Relaxed structures: Im-3m Nb(110) on C2/m TaAs2(20-1)

3 cells of Nb(110) on 1 of TaAs2(20-1), with [001] along [010]; the film is strained by +3.4% and −2.7% in the plane and +0.2% along its normal. The learned potential PET-MAD placed the film on the substrate, for up to three pairs of terminations. DFT then relaxed up to 6 Å on each side of the interface, with the rest of the substrate held and the rest of the film rigid, and the same atoms of each slab alone.

The interface (As12Nb15Ta6), relaxed in r2SCAN+rVV10:
33
Lattice="3.4061 0 0 -1.7031 6.8015 0 0 0 38.4" pbc="T T F"
As 0.001 6.137 7.624
As 0.001 2.377 7.828
Ta 1.7 4.26 8.51
Ta 0 0.27 9.542
As 1.701 2.209 10.146
As 0.001 5.11 10.407
As 0 0.003 12.269
As 1.703 2.894 12.489
Ta 0 4.845 13.089
Ta 1.703 0.843 14.191
As 0 2.794 14.791
As 1.704 5.698 15.004
As 1.704 0.568 16.895
As 0.001 3.448 17.142
Ta 1.703 5.403 17.678
Ta 0 1.402 18.867
As 0 6.198 19.533
As 1.702 3.278 19.698
Nb 1.705 5.494 21.482
Nb 1.704 1.014 21.582
Nb 0.001 3.18 21.713
Nb 0.001 5.533 23.922
Nb 0.004 0.98 23.968
Nb 1.708 3.265 23.982
Nb 1.706 1 26.25
Nb 0.003 3.267 26.25
Nb 1.706 5.534 26.25
Nb 0.001 1.002 28.605
Nb 1.704 3.269 28.605
Nb 0.001 5.536 28.605
Nb 1.696 1.005 30.834
Nb -0.007 3.272 30.834
Nb 1.696 5.539 30.834

The strained slab of Im-3m Nb(110) alone (Nb15), relaxed in r2SCAN+rVV10:
15
Lattice="3.4061 0 0 -1.7031 6.8015 0 0 0 22.4" pbc="T T F"
Nb 1.69 1.019 6.614
Nb -0.013 3.288 6.622
Nb 1.69 5.558 6.617
Nb 0.002 1.016 8.848
Nb 1.707 3.284 8.849
Nb 0.002 5.553 8.849
Nb 1.716 1.015 11.202
Nb 0.013 3.282 11.202
Nb 1.716 5.549 11.202
Nb 0.01 1.017 13.556
Nb 1.713 3.284 13.556
Nb 0.01 5.551 13.556
Nb 1.706 1.02 15.786
Nb 0.003 3.287 15.786
Nb 1.706 5.554 15.786
